Relaxed surfaces of LaCu3O4 (Pm-3n)

Miller indices refer to the conventional cell with roughly a = 5.8 Å. A slab's termination, or an adsorbate's site, needn't be the most stable one. Unless it was free, the lattice is the bulk crystal's, which may come from another functional.

A (110) slab with N added as an adsorbate (Cu12La4NO16), relaxed in RPBE with the first 19 atoms held:
33
Lattice="5.8532 0 0 0 8.2799 0 0 0 23.9199" pbc="T T F"
O 1.438 4.36 6.721
O 1.488 8.06 6.721
Cu 1.463 6.21 6.787
Cu 2.823 1.016 7.233
Cu 0.103 3.124 7.233
O 4.39 2.07 7.705
La 5.812 0.067 8.507
O 1.463 2.07 8.458
La 2.968 4.073 8.507
O 1.463 6.21 8.863
O 4.39 6.21 8.933
Cu 0.02 5.146 9.781
Cu 2.906 7.274 9.781
Cu 1.463 2.07 10.528
O 1.392 0.144 10.674
O 4.318 0.144 10.746
O 1.535 3.996 10.674
O 4.461 3.996 10.746
Cu 4.39 2.07 10.892
Cu 2.898 5.137 11.576
Cu 0.043 7.271 11.588
O 4.391 6.199 12.35
O 1.481 6.205 12.506
O 1.614 2.466 12.844
La 5.697 4.283 12.993
La 3.135 8.117 12.991
O 4.516 1.981 13.297
N 1.592 1.931 14.09
Cu 5.842 0.975 14.455
Cu 3.222 2.855 14.609
O 4.517 7.945 14.905
O 4.407 4.324 14.961
Cu 4.427 6.141 15.23

A (110) slab with N added as an adsorbate (Cu12La4NO16), relaxed in RPBE with the first 19 atoms held:
33
Lattice="5.8532 0 0 0 8.2799 0 0 0 23.9199" pbc="T T F"
O 1.438 4.36 6.721
O 1.488 8.06 6.721
Cu 1.463 6.21 6.787
Cu 2.823 1.016 7.233
Cu 0.103 3.124 7.233
O 4.39 2.07 7.705
La 5.812 0.067 8.507
O 1.463 2.07 8.458
La 2.968 4.073 8.507
O 1.463 6.21 8.863
O 4.39 6.21 8.933
Cu 0.02 5.146 9.781
Cu 2.906 7.274 9.781
Cu 1.463 2.07 10.528
O 1.392 0.144 10.674
O 4.318 0.144 10.746
O 1.535 3.996 10.674
O 4.461 3.996 10.746
Cu 4.39 2.07 10.892
Cu 2.894 5.151 11.589
Cu 0.032 7.269 11.589
O 4.39 6.21 12.382
O 1.463 6.21 12.523
O 1.463 2.07 12.906
La 5.68 4.267 13.018
La 3.1 8.153 13.018
O 4.39 2.07 13.429
N 1.463 2.07 14.262
Cu 5.699 1.137 14.663
Cu 3.081 3.003 14.663
O 4.352 4.406 14.965
O 4.428 8.014 14.965
Cu 4.39 6.21 15.255

A (110) slab with N added as an adsorbate (Cu12La4NO16), relaxed in RPBE with the first 19 atoms held:
33
Lattice="5.8532 0 0 0 8.2799 0 0 0 23.9199" pbc="T T F"
O 1.438 4.36 6.721
O 1.488 8.06 6.721
Cu 1.463 6.21 6.787
Cu 2.823 1.016 7.233
Cu 0.103 3.124 7.233
O 4.39 2.07 7.705
La 5.812 0.067 8.507
O 1.463 2.07 8.458
La 2.968 4.073 8.507
O 1.463 6.21 8.863
O 4.39 6.21 8.933
Cu 0.02 5.146 9.781
Cu 2.906 7.274 9.781
Cu 1.463 2.07 10.528
O 1.392 0.144 10.674
O 4.318 0.144 10.746
O 1.535 3.996 10.674
O 4.461 3.996 10.746
Cu 4.39 2.07 10.892
Cu 2.971 5.129 11.68
Cu 5.848 7.255 11.711
O 1.505 6.2 12.534
La 0.097 4.055 12.737
O 4.417 6.066 12.692
La 2.881 0.148 12.89
O 4.229 2.359 13.045
O 1.395 2.108 13.747
Cu 5.812 0.969 14.273
Cu 2.974 3.149 14.286
Cu 4.272 6.25 14.705
O 4.383 8.11 14.672
N 3.799 4.506 15.292
O 4.358 4.222 16.357

A (110) slab with O added as an adsorbate (Cu48La16O65), relaxed in RPBE with the first 70 atoms held:
129
Lattice="5.8532 8.2799 0 -5.8532 8.2799 0 0 0 32.1998" pbc="T T F"
O 1.373 4.357 6.623
O -4.3 8.063 6.623
O 1.553 8.063 6.623
O 1.373 12.637 6.623
Cu -4.39 6.21 6.733
Cu 1.463 6.21 6.733
Cu -0.068 3.242 6.903
Cu -2.858 9.178 6.903
Cu 2.995 9.178 6.903
Cu -0.068 11.522 6.903
O -1.463 2.07 7.403
O -1.463 10.35 7.403
La 0.054 0.206 8.435
La 0.054 8.486 8.435
La -2.98 12.213 8.435
La 2.873 12.213 8.435
O -4.39 6.21 8.749
O 1.463 6.21 8.749
O -1.463 6.21 8.81
O 4.39 6.21 8.81
O 1.463 2.07 8.857
O 1.463 10.35 8.857
Cu -0.021 5.188 9.67
Cu -2.905 7.231 9.67
Cu 2.948 7.231 9.67
Cu -0.021 13.468 9.67
O -1.473 3.984 10.609
O -1.454 8.436 10.609
O 4.4 8.436 10.609
O -1.473 12.264 10.609
O 1.451 4.144 10.658
O -4.378 8.276 10.658
O 1.475 8.276 10.658
O 1.451 12.424 10.658
Cu -1.463 2.07 10.764
Cu 1.463 2.07 10.752
Cu -1.463 10.35 10.764
Cu 1.463 10.35 10.752
Cu -2.943 5.169 11.593
Cu 2.91 5.169 11.593
Cu 0.017 7.251 11.593
Cu 0.017 15.531 11.593
O -4.39 6.21 12.625
O -1.463 6.21 12.555
O 1.463 6.21 12.625
O 4.39 6.21 12.555
La -0.037 4.152 12.747
La -2.89 8.267 12.747
La 2.963 8.267 12.747
La -0.037 12.432 12.747
O 1.463 2.07 12.758
O 1.463 10.35 12.758
O -1.463 2.07 13.037
O -1.463 10.35 13.037
Cu 0.012 1.004 13.858
Cu 0.012 9.284 13.858
Cu -2.939 11.415 13.858
Cu 2.914 11.415 13.858
O 1.465 4.237 14.802
Cu -4.39 6.21 14.786
Cu 1.463 6.21 14.786
O -4.392 8.183 14.802
O 1.461 8.183 14.802
O 1.465 12.517 14.802
O -1.461 4.237 14.898
Cu -1.463 6.21 14.914
Cu 4.39 6.21 14.914
O -1.465 8.183 14.898
O 4.388 8.183 14.898
O -1.461 12.517 14.898
Cu 2.943 9.29 15.831
Cu -0.006 11.415 15.833
Cu -0.009 3.155 15.897
Cu -2.904 9.276 15.899
O 1.47 10.35 16.626
O 1.47 2.082 16.851
La 2.929 4.19 16.939
O 4.393 10.339 16.948
O -1.441 10.376 16.949
La 0.002 16.523 16.92
La 0.057 8.302 16.957
La 2.888 12.394 16.956
O 1.449 14.437 17.045
O -1.447 6.205 17.057
O 4.391 6.22 17.133
O 1.478 6.253 17.098
Cu -2.897 7.221 18.014
Cu -0.007 5.186 18.071
Cu 2.949 7.307 18.123
Cu 0 13.408 18.107
Cu -4.387 10.346 18.84
O -4.338 8.296 18.901
O -1.469 4.132 19.003
O 1.443 4.109 18.97
O -1.433 8.297 19.022
Cu -1.351 10.363 18.997
Cu 4.329 10.38 19.007
O 1.504 8.438 19.114
O 4.436 8.369 19.08
Cu 1.477 10.354 19.115
O 1.456 12.27 19.112
O -1.479 12.37 19.079
Cu 0.069 15.484 19.928
Cu -2.909 5.158 20.008
Cu 2.888 5.238 19.953
Cu 0.045 7.258 20.024
O -4.386 10.286 20.693
O -1.438 14.509 20.786
O -4.352 6.216 20.86
O -1.441 6.217 20.862
O 1.482 6.23 20.902
O -1.153 10.272 20.926
O 4.117 10.48 20.93
La -2.939 8.501 21.132
La 3.107 8.317 21.33
La -0.143 12.439 21.327
La 0.137 3.837 21.358
O 1.489 10.293 22.084
Cu -0.072 9.267 22.402
Cu 2.971 11.428 22.405
Cu -1.509 6.23 22.814
O -1.633 4.397 22.981
O -1.418 8.084 22.959
O 4.636 8.161 23.231
O 1.176 2.656 23.335
O -1.505 12.771 23.298
Cu 0.07 1.189 23.408
Cu -3.073 11.812 23.419
Cu -1.342 14.61 23.434

A (110) slab with O added as an adsorbate (Cu48La16O65), relaxed in RPBE with the first 70 atoms held:
129
Lattice="5.8532 8.2799 0 -5.8532 8.2799 0 0 0 32.1998" pbc="T T F"
O 1.373 4.357 6.623
O -4.3 8.063 6.623
O 1.553 8.063 6.623
O 1.373 12.637 6.623
Cu -4.39 6.21 6.733
Cu 1.463 6.21 6.733
Cu -0.068 3.242 6.903
Cu -2.858 9.178 6.903
Cu 2.995 9.178 6.903
Cu -0.068 11.522 6.903
O -1.463 2.07 7.403
O -1.463 10.35 7.403
La 0.054 0.206 8.435
La 0.054 8.486 8.435
La -2.98 12.213 8.435
La 2.873 12.213 8.435
O -4.39 6.21 8.749
O 1.463 6.21 8.749
O -1.463 6.21 8.81
O 4.39 6.21 8.81
O 1.463 2.07 8.857
O 1.463 10.35 8.857
Cu -0.021 5.188 9.67
Cu -2.905 7.231 9.67
Cu 2.948 7.231 9.67
Cu -0.021 13.468 9.67
O -1.473 3.984 10.609
O -1.454 8.436 10.609
O 4.4 8.436 10.609
O -1.473 12.264 10.609
O 1.451 4.144 10.658
O -4.378 8.276 10.658
O 1.475 8.276 10.658
O 1.451 12.424 10.658
Cu -1.463 2.07 10.764
Cu 1.463 2.07 10.752
Cu -1.463 10.35 10.764
Cu 1.463 10.35 10.752
Cu -2.943 5.169 11.593
Cu 2.91 5.169 11.593
Cu 0.017 7.251 11.593
Cu 0.017 15.531 11.593
O -4.39 6.21 12.625
O -1.463 6.21 12.555
O 1.463 6.21 12.625
O 4.39 6.21 12.555
La -0.037 4.152 12.747
La -2.89 8.267 12.747
La 2.963 8.267 12.747
La -0.037 12.432 12.747
O 1.463 2.07 12.758
O 1.463 10.35 12.758
O -1.463 2.07 13.037
O -1.463 10.35 13.037
Cu 0.012 1.004 13.858
Cu 0.012 9.284 13.858
Cu -2.939 11.415 13.858
Cu 2.914 11.415 13.858
O 1.465 4.237 14.802
Cu -4.39 6.21 14.786
Cu 1.463 6.21 14.786
O -4.392 8.183 14.802
O 1.461 8.183 14.802
O 1.465 12.517 14.802
O -1.461 4.237 14.898
Cu -1.463 6.21 14.914
Cu 4.39 6.21 14.914
O -1.465 8.183 14.898
O 4.388 8.183 14.898
O -1.461 12.517 14.898
Cu 2.935 9.283 15.84
Cu -0.009 11.417 15.84
Cu -0.014 3.147 15.894
Cu -2.913 9.273 15.894
O 1.463 10.35 16.656
O 1.463 2.07 16.834
La 2.931 4.187 16.937
La 0.031 8.291 16.947
La 2.895 12.409 16.947
La -0.004 16.513 16.937
O 4.38 10.327 16.954
O -1.454 10.373 16.954
O -1.463 6.21 17.063
O 1.471 6.249 17.061
O 4.39 6.21 17.144
O 1.456 14.451 17.061
Cu -0.012 5.189 18.043
Cu -2.915 7.231 18.043
Cu 2.928 7.281 18.118
Cu -0.002 13.419 18.118
Cu 1.463 2.07 18.818
O 1.432 4.103 18.929
O -4.359 8.317 18.929
O -1.458 4.139 19.017
O -1.469 8.281 19.017
Cu -1.386 10.341 18.998
Cu 1.463 10.35 18.981
Cu 4.313 10.359 18.998
O 4.406 8.314 19.108
O 1.47 8.428 19.09
O 1.457 12.272 19.09
O -1.479 12.386 19.108
Cu -2.925 5.174 20.013
Cu 2.895 5.222 19.993
Cu -0.001 7.246 20.013
Cu 0.032 15.478 19.993
O 1.463 2.07 20.663
O -4.377 6.208 20.876
O -1.463 6.21 20.89
O 1.45 6.212 20.876
O -1.175 10.211 20.916
O 4.101 10.489 20.916
O 4.39 6.21 20.994
La 0.066 3.866 21.237
La -2.992 8.554 21.237
La 2.988 8.404 21.28
La -0.061 12.295 21.28
O 1.463 10.35 22.151
Cu -0.065 9.253 22.488
Cu 2.992 11.447 22.488
Cu -1.463 6.21 22.849
O -1.523 4.362 22.998
O -1.404 8.057 22.998
Cu 4.39 6.21 23.06
O 4.482 8.071 23.167
O -1.556 12.629 23.167
Cu 0.081 0.898 23.294
O 1.463 2.07 23.278
Cu -3.008 11.522 23.294

A (110) slab with OH added as an adsorbate (Cu48HLa16O65), relaxed in RPBE with the first 70 atoms held:
130
Lattice="5.8532 8.2799 0 -5.8532 8.2799 0 0 0 32.1998" pbc="T T F"
O 1.373 4.357 6.623
O -4.3 8.063 6.623
O 1.553 8.063 6.623
O 1.373 12.637 6.623
Cu -4.39 6.21 6.733
Cu 1.463 6.21 6.733
Cu -0.068 3.242 6.903
Cu -2.858 9.178 6.903
Cu 2.995 9.178 6.903
Cu -0.068 11.522 6.903
O -1.463 2.07 7.403
O -1.463 10.35 7.403
La 0.054 0.206 8.435
La 0.054 8.486 8.435
La -2.98 12.213 8.435
La 2.873 12.213 8.435
O -4.39 6.21 8.749
O 1.463 6.21 8.749
O -1.463 6.21 8.81
O 4.39 6.21 8.81
O 1.463 2.07 8.857
O 1.463 10.35 8.857
Cu -0.021 5.188 9.67
Cu -2.905 7.231 9.67
Cu 2.948 7.231 9.67
Cu -0.021 13.468 9.67
O -1.473 3.984 10.609
O -1.454 8.436 10.609
O 4.4 8.436 10.609
O -1.473 12.264 10.609
O 1.451 4.144 10.658
O -4.378 8.276 10.658
O 1.475 8.276 10.658
O 1.451 12.424 10.658
Cu -1.463 2.07 10.764
Cu 1.463 2.07 10.752
Cu -1.463 10.35 10.764
Cu 1.463 10.35 10.752
Cu -2.943 5.169 11.593
Cu 2.91 5.169 11.593
Cu 0.017 7.251 11.593
Cu 0.017 15.531 11.593
O -4.39 6.21 12.625
O -1.463 6.21 12.555
O 1.463 6.21 12.625
O 4.39 6.21 12.555
La -0.037 4.152 12.747
La -2.89 8.267 12.747
La 2.963 8.267 12.747
La -0.037 12.432 12.747
O 1.463 2.07 12.758
O 1.463 10.35 12.758
O -1.463 2.07 13.037
O -1.463 10.35 13.037
Cu 0.012 1.004 13.858
Cu 0.012 9.284 13.858
Cu -2.939 11.415 13.858
Cu 2.914 11.415 13.858
O 1.465 4.237 14.802
Cu -4.39 6.21 14.786
Cu 1.463 6.21 14.786
O -4.392 8.183 14.802
O 1.461 8.183 14.802
O 1.465 12.517 14.802
O -1.461 4.237 14.898
Cu -1.463 6.21 14.914
Cu 4.39 6.21 14.914
O -1.465 8.183 14.898
O 4.388 8.183 14.898
O -1.461 12.517 14.898
Cu -0.016 3.121 15.841
Cu -2.918 9.292 15.842
Cu 2.947 9.283 15.838
Cu -0.019 11.421 15.841
O 1.461 2.067 16.666
O 1.462 10.351 16.654
La 0.016 8.268 16.927
O 4.388 10.346 16.941
O -1.467 10.354 16.94
La 2.907 12.424 16.941
La 2.863 4.125 16.961
La -5.794 8.299 16.973
O -1.467 6.204 17.109
O 1.463 6.213 17.102
O -1.462 14.489 17.059
O -4.384 6.219 17.156
Cu -0.022 5.152 18.092
Cu -2.922 7.275 18.129
Cu 2.944 7.261 18.061
Cu -0.03 13.433 18.072
Cu 1.451 10.345 18.883
Cu -1.408 2.042 19.041
O 4.389 8.304 19.039
O -1.456 8.36 19.008
Cu -1.517 10.346 18.988
O -1.485 12.382 19.023
O -1.509 4.048 19.078
O 1.424 4.04 19.076
O -4.394 8.413 19.14
O 1.456 8.441 19.051
O 1.437 12.244 19.055
Cu 1.441 2.089 19.282
Cu -3.011 5.155 19.958
Cu 2.874 5.182 20
Cu -0.021 7.277 19.955
Cu -0.01 15.505 19.986
O -1.547 6.243 20.692
O 4.357 6.215 20.835
O 1.418 6.264 20.873
O -1.649 10.381 20.922
O 1.383 14.403 20.853
O -1.3 1.967 21.066
La 2.841 8.455 21.223
La -0.018 12.236 21.231
La -0.172 4.248 21.256
La -2.854 8.228 21.421
O 1.396 2.245 21.533
Cu -0.06 1.036 22.238
Cu -2.93 11.504 22.164
O 1.456 10.406 22.294
Cu 4.327 6.233 22.857
O 4.393 8.102 22.925
Cu 0.136 9.195 22.891
Cu 2.844 11.558 22.877
O -1.633 12.657 22.917
O -1.571 4.396 23.197
O -1.225 8.009 23.192
O -4.537 8.463 23.227
Cu -1.393 6.205 23.464
H -4.966 7.801 23.794
